Relaxed structures from a DFT study of a free-standing (110) film of 4 cation layers cut from rutile (P42/mnm) GeO2; 2×1 cell, with 2 × (O replaced by 2 F) on each face per 36 Å² cell

They can include metastable forms, forms that only their symmetry keeps from distorting, and reference structures, such as a clean host or a free molecule. Many lattices were held, and may come from another functional. Learned potentials proposed many of the starting structures, and made any amorphous part.

A film (8 F, 16 Ge and 28 O atoms), relaxed in r2SCAN+rVV10:
52
Lattice="5.7493 0 0 0 6.2284 0 0 0 27" pbc="T T F"
F 2.872 6.214 6.994
F 5.747 6.214 6.994
F 2.873 3.102 7.661
F 5.747 3.102 7.661
Ge 2.873 6.217 8.717
Ge 5.747 6.217 8.717
O 1.435 1.239 8.828
O 4.31 1.239 8.828
O 1.435 4.966 8.831
O 4.31 4.965 8.831
Ge 1.436 3.102 8.932
Ge 4.31 3.102 8.932
O 2.873 3.102 10.082
O 5.748 3.102 10.082
O 2.873 6.22 10.685
O 5.748 6.22 10.685
Ge 1.436 6.222 11.884
Ge 4.311 6.222 11.884
O 1.436 1.899 11.959
O 4.311 1.899 11.959
Ge 2.874 3.107 12.008
Ge 5.748 3.107 12.008
O 1.436 4.314 11.956
O 4.311 4.314 11.956
O 2.873 6.22 13.112
O 5.748 6.22 13.112
O 2.874 3.107 13.888
O 5.748 3.107 13.888
O 1.436 1.2 15.043
O 4.311 1.2 15.043
O 1.436 5.014 15.042
O 4.311 5.014 15.042
Ge 2.874 6.221 14.992
Ge 5.748 6.221 14.992
Ge 1.436 3.108 15.116
Ge 4.311 3.108 15.116
O 2.874 3.106 16.315
O 5.748 3.106 16.315
O 2.874 6.219 16.918
O 5.748 6.219 16.918
Ge 1.437 6.219 18.068
Ge 4.311 6.219 18.068
O 1.436 1.853 18.17
O 4.311 1.853 18.17
O 1.436 4.356 18.171
O 4.311 4.356 18.171
Ge 2.874 3.105 18.283
Ge 5.749 3.105 18.283
F 2.874 6.218 19.339
F 5.748 6.218 19.339
F 2.874 3.103 20.006
F 5.748 3.103 20.006
